Relaxed structures: Imma SiB3(110) on P-4m2 Ga2AsP(001) [zincblende (100)]

2 cells of SiB3(110) on 6 of Ga2AsP(001), with [1-1-1] along [010]; the film is strained by +3.4% and −4.9% in the plane and +0.5% along its normal. The learned potential PET-MAD placed the film on the substrate, for up to three pairs of terminations. DFT then relaxed up to 6 Å on each side of the interface, with the rest of the substrate held and the rest of the film rigid, and the same atoms of each slab alone.

The interface (24 As, 168 B, 48 Ga, 24 P and 56 Si atoms), relaxed in r2SCAN+rVV10:
320
Lattice="0 7.8245 0 -11.7367 -3.9122 0 0 0 60.48" pbc="T T F"
Ga -5.868 0.003 7.68
Ga -9.781 3.915 7.68
Ga -1.956 3.915 7.68
As -11.417 0.006 7.793
As -8.146 0.004 7.799
As -3.592 0.006 7.793
As -0.322 0.004 7.799
As -7.504 3.918 7.793
As -4.234 3.916 7.799
Ga -7.823 -1.952 9.324
Ga -11.736 1.96 9.324
Ga -7.826 1.961 9.321
Ga -3.911 1.96 9.324
Ga -0.001 1.961 9.321
Ga -3.913 5.873 9.321
P -9.781 -1.963 10.698
P -5.866 -1.949 10.698
P -5.869 1.95 10.698
P -9.778 1.963 10.698
P -1.954 1.963 10.698
P -1.957 5.862 10.698
Ga -9.781 0 12.029
Ga -5.868 0 12.029
Ga -1.956 0 12.029
Ga -9.781 3.912 12.029
Ga -5.868 3.912 12.029
Ga -1.956 3.912 12.029
As -7.824 0 13.468
As -3.912 0 13.468
As 0 0 13.468
As -7.824 3.912 13.468
As -3.912 3.912 13.468
As 0 3.912 13.468
Ga -7.824 -1.956 14.907
Ga -7.824 1.956 14.907
Ga -3.912 1.956 14.907
Ga 0 1.956 14.907
Ga -3.912 5.868 14.907
Ga 0 5.868 14.907
P -9.781 -1.956 16.249
P -5.868 -1.956 16.249
P -9.781 1.956 16.249
P -5.868 1.956 16.249
P -1.956 1.956 16.249
P -1.956 5.868 16.249
Ga -9.781 0 17.59
Ga -5.868 0 17.59
Ga -1.956 0 17.59
Ga -9.781 3.912 17.59
Ga -5.868 3.912 17.59
Ga -1.956 3.912 17.59
As -7.824 0 19.029
As -3.912 0 19.029
As 0 0 19.029
As -7.824 3.912 19.029
As -3.912 3.912 19.029
As 0 3.912 19.029
Ga -7.824 -1.956 20.468
Ga -7.824 1.956 20.468
Ga -3.912 1.956 20.468
Ga 0 1.956 20.468
Ga -3.912 5.868 20.468
Ga 0 5.868 20.468
P -9.781 -1.956 21.81
P -5.868 -1.956 21.81
P -9.781 1.956 21.81
P -5.868 1.956 21.81
P -1.956 1.956 21.81
P -1.956 5.868 21.81
Ga -9.79 0.011 23.141
Ga -5.922 0.016 23.13
Ga -1.923 -0.002 23.132
Ga -9.821 3.893 23.169
Ga -5.822 3.906 23.157
Ga -1.91 3.904 23.162
As -3.912 0.239 24.469
As -7.815 3.817 24.527
As -7.854 -0.148 24.586
As -11.705 -0.048 24.624
As -3.868 4.104 24.626
As -0.044 7.676 24.665
Ga -7.823 1.853 25.937
Ga -11.632 -2.078 26.033
Ga -3.473 2.067 26.04
Ga -4.003 6.234 25.967
Ga -7.789 -2.145 26.052
Ga -0.295 5.734 26.241
P -9.844 1.596 27.232
P -5.891 1.673 27.254
Ga -4.974 3.792 27.315
P -9.643 -2.521 27.421
P -5.888 -1.867 27.364
P -1.582 2.582 27.418
P -2.347 6.594 27.542
Ga -9.487 -0.45 28.258
Ga -1.366 0.622 28.65
B -9.914 2.518 28.911
B -3.847 4.274 28.968
B -9.606 4.215 29.114
B -3.374 5.95 29.137
B -5.119 5.517 29.164
B -11.284 3.651 29.316
Si -6.473 2.375 29.386
Si -0.627 4.313 29.514
B -8.428 2.955 29.8
B -11.176 2.011 29.993
B -5.226 3.887 29.956
B -2.495 4.715 29.982
B -4.635 -1.141 30.368
Si -3.087 1.52 30.434
B -9.457 1.673 30.436
B -10.604 -3.068 30.492
Si -8.92 -0.245 30.528
B -3.547 3.46 30.504
Si -5.305 0.729 30.617
Si -11.109 -1.186 30.652
B -8.906 4.375 30.792
B -5.688 5.367 30.845
B -2.983 6.211 30.856
B -11.59 3.435 31.027
Si -7.597 -2.079 31.342
Si -1.763 -0.192 31.509
B -8.736 2.794 31.594
B -10.622 2.155 31.685
B -4.777 4.059 31.656
B -2.915 4.646 31.68
B -4.334 5.753 31.918
B -10.166 3.838 31.975
B -5.906 1.352 32.439
B -0.069 3.378 32.449
B -7.377 2.459 32.692
B -1.54 4.408 32.745
B -11.466 1.175 32.778
B -5.614 3.101 32.757
Si -2.711 1.521 32.911
Si -8.578 -0.432 32.965
B -10.491 -0.096 33.519
B -7.221 0.858 33.465
B -4.615 1.849 33.519
B -1.35 2.801 33.468
Si -10.233 -3.14 33.815
Si -4.383 -1.204 33.785
B -11.439 -1.493 33.981
B -5.572 0.459 33.983
B -6.824 3.625 33.953
B -0.966 5.59 33.974
Si -7.989 -2.539 34.082
Si -2.148 -0.572 34.101
B -7.786 2.245 34.439
B -11.067 1.283 34.483
B -5.199 3.239 34.483
B -1.916 4.194 34.464
Si -9.704 2.539 35.066
Si -3.836 4.495 35.066
B -10.867 -0.315 35.217
B -6.78 0.974 35.178
B -4.999 1.641 35.217
B -0.912 2.93 35.178
B -6.458 2.676 35.537
B -0.59 4.632 35.537
B -8.042 -1.658 35.917
B -2.173 0.298 35.917
B -7.634 0.01 36.246
B -1.766 1.967 36.246
B -9.467 -0.586 36.257
B -3.599 1.37 36.257
Si -10.634 -3.524 36.389
Si -4.766 -1.568 36.389
B -6.671 -1.296 36.941
B -0.803 0.661 36.941
B -9.323 -2.18 36.995
B -3.455 -0.224 36.995
Si -7.168 3.318 37.339
Si -1.3 5.274 37.339
B -7.668 5.233 37.449
B -1.8 7.189 37.449
B -8.803 0.525 37.486
B -2.935 2.481 37.486
Si -9.301 2.442 37.605
Si -3.433 4.398 37.605
B -7.149 0.112 37.94
B -1.281 2.068 37.94
B -9.801 -0.772 37.994
B -3.933 1.184 37.994
Si -11.706 -0.503 38.548
Si -5.837 1.453 38.548
B -8.837 -2.078 38.69
B -7.008 -1.483 38.679
B -2.968 -0.122 38.69
B -1.14 0.473 38.679
B -8.43 -0.409 39.018
B -2.562 1.548 39.018
B -10.02 3.085 39.401
B -4.151 5.041 39.401
B -11.48 -3.707 39.72
B -5.611 -1.751 39.72
B -9.692 -3.038 39.76
B -3.824 -1.082 39.76
Si -6.769 3.219 39.87
Si -0.901 5.175 39.87
B -11.275 2.52 40.454
B -8.692 3.52 40.478
B -5.407 4.476 40.454
B -2.823 5.476 40.478
Si -8.452 0.467 40.838
Si -2.584 2.424 40.838
B -10.909 -2.53 40.965
B -5.04 -0.574 40.965
B -9.636 2.127 40.959
B -3.768 4.083 40.959
Si -6.22 1.09 41.083
Si -0.351 3.046 41.083
B -5.981 -1.967 41.447
B -0.112 -0.011 41.447
B -9.264 -2.924 41.47
B -3.396 -0.968 41.47
Si -7.901 -1.667 42.053
Si -2.033 0.289 42.053
B -10.846 2.635 42.165
B -9.064 3.303 42.205
B -4.978 4.591 42.165
B -3.196 5.259 42.205
B -10.524 -3.487 42.524
B -4.656 -1.531 42.524
B -6.239 1.959 42.904
B -0.37 3.916 42.904
B -11.7 1.672 43.233
B -7.664 3.032 43.244
B -5.831 3.628 43.233
B -1.796 4.988 43.244
Si -8.831 0.093 43.376
Si -2.962 2.049 43.376
B -10.737 0.366 43.928
B -4.869 2.322 43.928
B -7.52 1.438 43.982
B -1.652 3.394 43.982
Si -11.234 -2.845 44.326
Si -5.366 -0.889 44.326
B -11.734 -0.93 44.436
B -5.865 1.026 44.436
B -7 4.142 44.474
B -1.132 6.098 44.474
Si -7.498 -1.765 44.592
Si -1.63 0.191 44.592
B -11.214 1.773 44.927
B -5.346 3.729 44.927
B -7.998 2.846 44.981
B -2.13 4.802 44.981
Si -9.903 3.114 45.535
Si -4.034 5.071 45.535
B -11.073 0.179 45.666
B -7.034 1.54 45.677
B -5.205 2.135 45.666
B -1.165 3.496 45.677
B -6.627 3.209 46.005
B -0.759 5.165 46.005
B -8.217 -1.122 46.388
B -2.348 0.834 46.388
B -9.677 -0.089 46.708
B -7.889 0.58 46.747
B -3.808 1.867 46.708
B -2.021 2.536 46.747
Si -10.835 -2.945 46.858
Si -4.966 -0.988 46.858
B -9.472 -1.686 47.441
B -3.604 0.27 47.441
B -6.889 -0.687 47.465
B -1.02 1.269 47.465
Si -6.674 4.062 47.824
Si -0.806 6.019 47.824
B -9.105 1.096 47.945
B -3.236 3.052 47.945
B -7.843 -2.09 47.95
B -1.974 -0.134 47.95
Si -10.302 2.758 48.109
Si -4.434 4.714 48.109
B -10.055 -0.304 48.406
B -7.453 0.696 48.448
B -4.186 1.652 48.406
B -1.584 2.652 48.448
Si -6.102 2 48.978
Si -0.233 3.956 48.978
B -9.079 -1.576 49.152
B -7.285 -0.908 49.185
B -3.211 0.38 49.152
B -1.417 1.048 49.185
B -8.742 0.154 49.477
B -2.873 2.11 49.477
B -10.365 3.602 49.976
B -4.497 5.558 49.976
B -9.943 -2.531 50.267
B -5.937 -1.186 50.269
B -4.074 -0.575 50.267
B -0.069 0.77 50.269
Si -7.075 3.584 50.587
Si -1.206 5.54 50.587
B -11.713 3.075 51.03
B -8.967 3.991 51.016
B -5.845 5.031 51.03
B -3.098 5.947 51.016
Si -9.474 0.802 51.283
Si -3.606 2.758 51.283
Si -11.62 -0.044 51.41
Si -5.752 1.912 51.41
B -11.2 -1.958 51.469
B -5.331 -0.001 51.469
B -10.009 2.672 51.488
B -4.141 4.628 51.488
B -9.468 -2.346 51.994
B -6.39 -1.327 52.012
B -3.599 -0.39 51.994
B -0.522 0.629 52.012
Si -8.28 -0.828 52.309
Si -2.412 1.128 52.309
B -11.136 3.351 52.624
B -9.606 3.885 52.617
B -5.268 5.307 52.624
B -3.737 5.842 52.617
B -10.825 -2.897 52.849
B -4.957 -0.941 52.849

The strained slab of Imma SiB3(110) alone (168 B and 56 Si atoms), relaxed in r2SCAN+rVV10:
224
Lattice="0 7.8245 0 -11.7367 -3.9122 0 0 0 38.4" pbc="T T F"
B -9.777 2.479 7.311
B -3.91 4.434 7.311
B -9.479 4.038 7.538
B -3.611 5.993 7.538
B -10.979 3.502 7.564
B -5.112 5.458 7.564
Si -6.455 2.367 8.009
Si -0.587 4.324 8.009
B -11.1 1.923 8.234
B -8.357 2.877 8.162
B -5.232 3.878 8.233
B -2.49 4.832 8.162
B -10.574 -3.11 8.704
B -4.706 -1.155 8.704
Si -8.886 -0.383 8.665
B -9.362 1.526 8.716
Si -3.018 1.572 8.664
B -3.494 3.48 8.715
Si -11.044 -1.237 8.858
Si -5.176 0.718 8.858
B -8.865 4.332 9.132
B -2.997 6.287 9.132
B -11.598 3.395 9.191
B -5.73 5.351 9.191
Si -7.623 -2.046 9.586
Si -1.755 -0.091 9.586
B -10.586 2.125 9.929
B -8.776 2.734 9.907
B -4.719 4.08 9.929
B -2.909 4.689 9.907
B -10.19 3.797 10.214
B -4.322 5.752 10.214
B -5.946 1.411 10.662
B -0.078 3.367 10.662
B -11.474 1.165 11.013
B -7.397 2.466 10.969
B -5.605 3.121 11.013
B -1.529 4.422 10.969
Si -8.597 -0.438 11.138
Si -2.728 1.518 11.137
B -10.493 -0.108 11.75
B -7.239 0.851 11.693
B -4.625 1.848 11.75
B -1.371 2.807 11.693
Si -10.23 -3.139 12.047
Si -4.362 -1.183 12.047
B -11.455 -1.501 12.208
B -5.587 0.455 12.208
B -6.84 3.647 12.204
B -0.972 5.603 12.204
Si -7.994 -2.497 12.331
Si -2.126 -0.541 12.331
B -11.08 1.276 12.721
B -7.794 2.242 12.691
B -5.211 3.232 12.721
B -1.926 4.198 12.691
Si -9.716 2.532 13.304
Si -3.848 4.488 13.304
B -6.793 0.967 13.416
B -0.924 2.923 13.416
B -10.88 -0.322 13.455
B -5.011 1.634 13.455
B -6.471 2.669 13.774
B -0.603 4.625 13.774
B -8.054 -1.665 14.155
B -2.186 0.291 14.155
B -9.48 -0.593 14.495
B -7.647 0.003 14.484
B -3.611 1.363 14.495
B -1.778 1.959 14.484
Si -10.646 -3.532 14.627
Si -4.778 -1.575 14.627
B -9.336 -2.187 15.233
B -6.684 -1.303 15.179
B -3.467 -0.231 15.233
B -0.816 0.653 15.179
Si -7.181 3.31 15.576
Si -1.312 5.267 15.576
B -8.815 0.518 15.724
B -2.947 2.474 15.724
B -7.681 5.225 15.687
B -1.812 7.181 15.687
Si -9.313 2.434 15.843
Si -3.445 4.39 15.843
B -9.813 -0.779 16.232
B -7.161 0.104 16.178
B -3.945 1.177 16.232
B -1.293 2.06 16.178
Si -11.718 -0.51 16.786
Si -5.85 1.446 16.786
B -8.849 -2.085 16.928
B -7.02 -1.49 16.916
B -2.981 -0.129 16.928
B -1.152 0.466 16.916
B -8.442 -0.416 17.256
B -2.574 1.54 17.256
B -10.032 3.078 17.639
B -4.163 5.034 17.639
B -11.492 -3.714 17.958
B -9.705 -3.045 17.998
B -5.624 -1.758 17.958
B -3.836 -1.089 17.998
Si -6.781 3.211 18.108
Si -0.913 5.167 18.108
B -11.288 2.513 18.692
B -8.704 3.513 18.716
B -5.419 4.469 18.692
B -2.836 5.469 18.716
Si -8.465 0.46 19.076
Si -2.596 2.416 19.076
B -10.921 -2.538 19.203
B -5.053 -0.582 19.203
B -9.648 2.119 19.197
B -3.78 4.075 19.197
Si -6.232 1.083 19.321
Si -0.364 3.039 19.321
B -9.277 -2.931 19.708
B -5.993 -1.974 19.685
B -3.408 -0.975 19.708
B -0.124 -0.018 19.685
Si -7.913 -1.675 20.291
Si -2.045 0.281 20.291
B -10.858 2.628 20.403
B -9.077 3.295 20.442
B -4.99 4.584 20.403
B -3.208 5.251 20.442
B -10.536 -3.494 20.762
B -4.668 -1.538 20.762
B -6.251 1.952 21.142
B -0.383 3.908 21.142
B -11.712 1.665 21.471
B -7.677 3.024 21.482
B -5.844 3.621 21.471
B -1.808 4.981 21.482
Si -8.843 0.086 21.614
Si -2.975 2.042 21.614
B -10.749 0.359 22.166
B -7.533 1.43 22.22
B -4.881 2.315 22.166
B -1.664 3.386 22.22
Si -11.246 -2.853 22.564
Si -5.378 -0.896 22.564
B -5.878 1.018 22.674
B -0.009 2.974 22.674
B -7.012 4.135 22.711
B -1.144 6.091 22.711
Si -7.511 -1.773 22.83
Si -1.642 0.183 22.83
B -11.227 1.766 23.165
B -8.01 2.838 23.219
B -5.358 3.722 23.165
B -2.142 4.795 23.219
Si -9.915 3.107 23.773
Si -4.047 5.063 23.773
B -11.086 0.172 23.904
B -7.046 1.532 23.915
B -5.217 2.128 23.904
B -1.178 3.489 23.915
B -6.639 3.202 24.243
B -0.771 5.158 24.243
B -8.229 -1.129 24.626
B -2.361 0.827 24.626
B -9.689 -0.096 24.945
B -3.821 1.86 24.945
B -7.902 0.572 24.985
B -2.033 2.529 24.985
Si -10.847 -2.952 25.096
Si -4.979 -0.996 25.096
B -9.485 -1.694 25.679
B -6.901 -0.694 25.703
B -3.616 0.262 25.679
B -1.033 1.262 25.703
Si -6.686 4.055 26.062
Si -0.818 6.011 26.062
B -7.855 -2.097 26.188
B -1.986 -0.141 26.188
B -9.117 1.089 26.183
B -3.249 3.045 26.183
Si -10.314 2.75 26.347
Si -4.446 4.706 26.347
B -10.067 -0.311 26.644
B -4.199 1.645 26.644
B -7.465 0.689 26.686
B -1.597 2.645 26.686
Si -6.114 1.992 27.216
Si -0.246 3.948 27.216
B -9.092 -1.583 27.39
B -7.298 -0.916 27.423
B -3.223 0.373 27.39
B -1.429 1.04 27.423
B -8.754 0.147 27.715
B -2.885 2.103 27.715
B -10.378 3.594 28.214
B -4.509 5.55 28.214
B -9.955 -2.538 28.505
B -5.949 -1.194 28.507
B -4.087 -0.582 28.505
B -0.081 0.762 28.507
Si -7.087 3.577 28.825
Si -1.219 5.533 28.825
B -11.726 3.068 29.267
B -8.979 3.984 29.254
B -5.857 5.024 29.267
B -3.111 5.94 29.254
Si -9.486 0.794 29.521
Si -3.618 2.751 29.521
Si -11.632 -0.051 29.648
Si -5.764 1.905 29.648
B -11.212 -1.965 29.707
B -5.344 -0.009 29.707
B -10.021 2.664 29.726
B -4.153 4.621 29.726
B -9.48 -2.353 30.232
B -3.612 -0.397 30.232
B -6.403 -1.335 30.25
B -0.534 0.621 30.25
Si -8.292 -0.835 30.547
Si -2.424 1.121 30.547
B -11.149 3.344 30.861
B -9.618 3.878 30.855
B -5.28 5.3 30.861
B -3.75 5.834 30.855
B -10.838 -2.904 31.087
B -4.969 -0.948 31.087

The interface (24 As, 168 B, 48 Ga, 24 P and 56 Si atoms), relaxed in r2SCAN+rVV10:
320
Lattice="0 7.8245 0 -11.7367 -3.9122 0 0 0 60.48" pbc="T T F"
Ga -7.827 -1.956 7.644
Ga -3.915 1.956 7.644
Ga -0.003 5.868 7.644
P -10.009 -1.953 7.761
P -9.558 1.958 7.758
P -6.097 1.96 7.761
P -1.734 1.958 7.758
P -5.646 5.87 7.758
P -2.185 5.872 7.761
Ga -9.785 0.001 9.189
Ga -5.87 0.002 9.187
Ga -1.961 0.001 9.189
Ga -9.782 3.914 9.187
Ga -5.873 3.914 9.189
Ga -1.958 3.914 9.187
As -7.828 0.003 10.649
As -0.003 0.003 10.649
As -3.916 3.915 10.649
As -3.914 -0.002 10.651
As -7.827 3.91 10.651
As -0.002 3.91 10.651
Ga -7.824 -1.956 12.074
Ga -7.824 1.956 12.074
Ga -3.912 1.956 12.074
Ga 0 1.956 12.074
Ga -3.912 5.868 12.074
Ga 0 5.868 12.074
P -9.781 -1.956 13.416
P -5.868 -1.956 13.416
P -9.781 1.956 13.416
P -5.868 1.956 13.416
P -1.956 1.956 13.416
P -1.956 5.868 13.416
Ga -9.781 0 14.757
Ga -5.868 0 14.757
Ga -1.956 0 14.757
Ga -9.781 3.912 14.757
Ga -5.868 3.912 14.757
Ga -1.956 3.912 14.757
As -7.824 0 16.196
As -3.912 0 16.196
As 0 0 16.196
As -7.824 3.912 16.196
As -3.912 3.912 16.196
As 0 3.912 16.196
Ga -7.824 -1.956 17.635
Ga -7.824 1.956 17.635
Ga -3.912 1.956 17.635
Ga 0 1.956 17.635
Ga -3.912 5.868 17.635
Ga 0 5.868 17.635
P -9.781 -1.956 18.977
P -5.868 -1.956 18.977
P -9.781 1.956 18.977
P -5.868 1.956 18.977
P -1.956 1.956 18.977
P -1.956 5.868 18.977
Ga -9.781 0 20.318
Ga -5.868 0 20.318
Ga -1.956 0 20.318
Ga -9.781 3.912 20.318
Ga -5.868 3.912 20.318
Ga -1.956 3.912 20.318
As -7.824 0 21.757
As -3.912 0 21.757
As 0 0 21.757
As -7.824 3.912 21.757
As -3.912 3.912 21.757
As 0 3.912 21.757
Ga -11.704 -1.959 23.174
Ga -7.87 -1.975 23.21
Ga -11.701 1.953 23.213
Ga -7.836 1.965 23.189
Ga -3.959 1.967 23.17
Ga -3.854 5.865 23.191
P -1.958 2.126 24.42
P -5.893 1.827 24.529
P -5.845 5.778 24.453
P -9.828 -2.077 24.609
P -9.754 1.912 24.568
P -1.923 6.006 24.588
Ga -2.032 0.293 25.83
Ga -5.817 3.836 25.776
Ga -5.832 -0.193 25.876
Ga -9.758 -0.103 25.894
Ga -1.631 3.964 25.906
Ga -10.036 3.785 26.084
As -7.837 3.583 27.17
As -3.897 3.553 27.229
As -7.713 -0.632 27.329
As -3.975 0.267 27.343
Ga -2.996 5.801 27.334
As -11.447 0.701 27.373
As -0.347 0.747 27.467
Ga -7.386 1.48 28.226
Ga -11.102 -1.282 28.69
B -7.95 4.484 28.967
B -1.885 6.248 29.002
B -7.636 -1.662 29.184
B -3.153 -0.348 29.211
B -1.427 0.094 29.18
B -9.315 -2.208 29.367
Si -4.518 4.358 29.445
Si -10.398 2.386 29.557
B -6.47 4.915 29.853
B -9.214 3.975 30.038
B -3.264 5.858 29.993
B -0.534 6.691 30.016
B -2.676 0.827 30.405
B -8.64 -1.103 30.542
Si -6.984 1.706 30.541
Si -1.116 3.492 30.47
B -7.498 3.628 30.478
B -1.584 5.43 30.537
Si -9.161 0.779 30.685
Si -3.335 2.7 30.653
B -6.941 -1.487 30.846
B -3.729 -0.489 30.888
B -1.023 0.358 30.891
B -9.627 -2.426 31.072
Si -5.637 -0.115 31.399
Si -11.537 -2.134 31.544
B -6.777 4.751 31.641
B -8.658 4.116 31.729
B -2.813 6.027 31.695
B -0.951 6.615 31.715
B -8.204 -2.026 32.023
B -2.372 -0.104 31.958
B -9.844 1.428 32.486
B -3.942 3.319 32.477
B -5.415 4.421 32.734
B -11.313 2.462 32.783
B -9.504 3.138 32.818
B -3.65 5.067 32.796
Si -6.612 1.535 32.997
Si -0.747 3.485 32.952
B -11.124 0.854 33.508
B -5.255 2.821 33.505
B -8.528 1.867 33.555
B -2.65 3.813 33.557
Si -2.417 0.761 33.825
Si -8.271 -1.176 33.859
B -9.476 0.472 34.019
B -3.607 2.423 34.022
B -10.739 3.643 34.013
B -4.86 5.589 33.994
Si -6.026 -0.577 34.122
Si -0.183 1.394 34.14
B -11.688 2.246 34.503
B -9.103 3.247 34.522
B -5.822 4.208 34.479
B -3.235 5.203 34.522
Si -7.739 4.503 35.105
Si -1.871 6.459 35.105
B -10.684 0.982 35.217
B -4.816 2.938 35.217
B -8.903 1.649 35.257
B -3.034 3.605 35.257
B -10.362 2.684 35.576
B -4.494 4.64 35.576
B -6.077 0.306 35.956
B -0.209 2.262 35.956
B -11.538 0.018 36.285
B -7.503 1.378 36.297
B -5.67 1.974 36.285
B -1.635 3.334 36.297
Si -8.669 -1.56 36.429
Si -2.801 0.396 36.429
B -10.575 -1.288 36.981
B -7.359 -0.216 37.034
B -4.707 0.668 36.981
B -1.49 1.74 37.034
Si -11.072 3.325 37.378
Si -5.204 5.282 37.378
B -11.572 -2.584 37.488
B -5.704 -0.628 37.488
B -6.838 2.489 37.526
B -0.97 4.445 37.526
Si -7.337 4.405 37.644
Si -1.468 6.361 37.644
B -11.053 0.119 37.979
B -7.836 1.192 38.034
B -5.184 2.076 37.979
B -1.968 3.148 38.034
Si -9.741 1.461 38.588
Si -3.873 3.417 38.588
B -10.912 -1.475 38.718
B -6.872 -0.114 38.729
B -5.043 0.481 38.718
B -1.004 1.842 38.729
B -6.465 1.555 39.058
B -0.597 3.511 39.058
B -8.055 5.049 39.441
B -2.187 7.005 39.441
B -9.515 -1.743 39.76
B -7.728 -1.074 39.799
B -3.647 0.213 39.76
B -1.859 0.882 39.799
Si -10.673 3.226 39.91
Si -4.805 5.182 39.91
B -9.311 4.484 40.494
B -6.727 5.484 40.518
B -3.442 6.44 40.494
B -0.859 7.44 40.518
Si -6.488 2.431 40.877
Si -0.619 4.388 40.877
B -8.944 -0.567 41.004
B -3.076 1.389 41.004
B -7.671 4.091 40.998
B -1.803 6.047 40.998
Si -10.124 1.098 41.123
Si -4.255 3.054 41.123
B -9.884 -1.959 41.487
B -7.3 -0.96 41.509
B -4.016 -0.003 41.487
B -1.432 0.996 41.509
Si -5.936 0.296 42.092
Si -0.068 2.252 42.092
B -8.881 4.599 42.204
B -7.1 5.266 42.244
B -3.013 6.555 42.204
B -1.232 7.223 42.244
B -8.559 -1.523 42.563
B -2.691 0.433 42.563
B -10.143 1.967 42.943
B -4.274 3.923 42.943
B -11.568 3.039 43.284
B -9.735 3.636 43.272
B -5.7 4.995 43.284
B -3.867 5.592 43.272
Si -6.866 2.057 43.416
Si -0.998 4.013 43.416
B -11.424 1.445 44.021
B -8.772 2.33 43.968
B -5.556 3.401 44.021
B -2.904 4.286 43.968
Si -9.269 -0.881 44.365
Si -3.401 1.075 44.365
B -9.769 1.033 44.475
B -3.901 2.989 44.475
B -10.904 4.15 44.513
B -5.036 6.106 44.513
Si -11.402 -1.758 44.631
Si -5.534 0.198 44.631
B -9.25 3.737 44.966
B -6.034 4.81 45.021
B -3.381 5.693 44.966
B -0.165 6.766 45.021
Si -7.938 5.078 45.575
Si -2.07 7.034 45.575
B -10.937 1.547 45.716
B -9.109 2.143 45.705
B -5.069 3.504 45.716
B -3.24 4.099 45.705
B -10.531 3.217 46.044
B -4.663 5.173 46.044
B -6.252 0.842 46.428
B -0.384 2.798 46.428
B -7.712 1.875 46.747
B -1.844 3.831 46.747
B -5.925 2.544 46.786
B -0.056 4.5 46.786
Si -8.87 -0.981 46.897
Si -3.002 0.976 46.897
B -10.792 -0.679 47.505
B -7.508 0.277 47.481
B -4.924 1.277 47.505
B -1.639 2.233 47.481
Si -10.578 4.07 47.863
Si -4.709 6.026 47.863
B -5.878 -0.126 47.99
B -0.01 1.83 47.99
B -7.14 3.06 47.984
B -1.272 5.016 47.984
Si -8.337 4.721 48.148
Si -2.469 6.678 48.148
B -8.09 1.66 48.445
B -2.222 3.616 48.445
B -11.357 0.704 48.487
B -5.488 2.66 48.487
Si -10.005 2.007 49.017
Si -4.137 3.964 49.017
B -11.189 -0.901 49.224
B -7.115 0.388 49.191
B -5.321 1.055 49.224
B -1.246 2.344 49.191
B -6.777 2.118 49.516
B -0.909 4.074 49.516
B -8.401 -2.259 50.015
B -2.532 -0.303 50.015
B -9.841 -1.179 50.309
B -7.978 -0.567 50.306
B -3.972 0.777 50.309
B -2.11 1.389 50.306
Si -10.979 3.592 50.626
Si -5.11 5.548 50.626
B -9.749 -2.786 51.069
B -7.002 -1.869 51.055
B -3.88 -0.83 51.069
B -1.134 0.087 51.055
Si -7.509 2.766 51.323
Si -1.641 4.722 51.323
Si -9.655 1.92 51.449
Si -3.787 3.876 51.449
B -9.235 0.006 51.509
B -3.367 1.962 51.509
B -8.044 4.636 51.527
B -2.176 6.592 51.527
B -7.503 -0.382 52.033
B -1.635 1.574 52.033
B -10.294 -1.32 52.052
B -4.426 0.636 52.052
Si -6.315 1.136 52.348
Si -0.447 3.092 52.348
B -9.172 -2.509 52.663
B -7.641 -1.975 52.656
B -3.303 -0.553 52.663
B -1.773 -0.019 52.656
B -8.861 -0.933 52.889
B -2.993 1.023 52.889
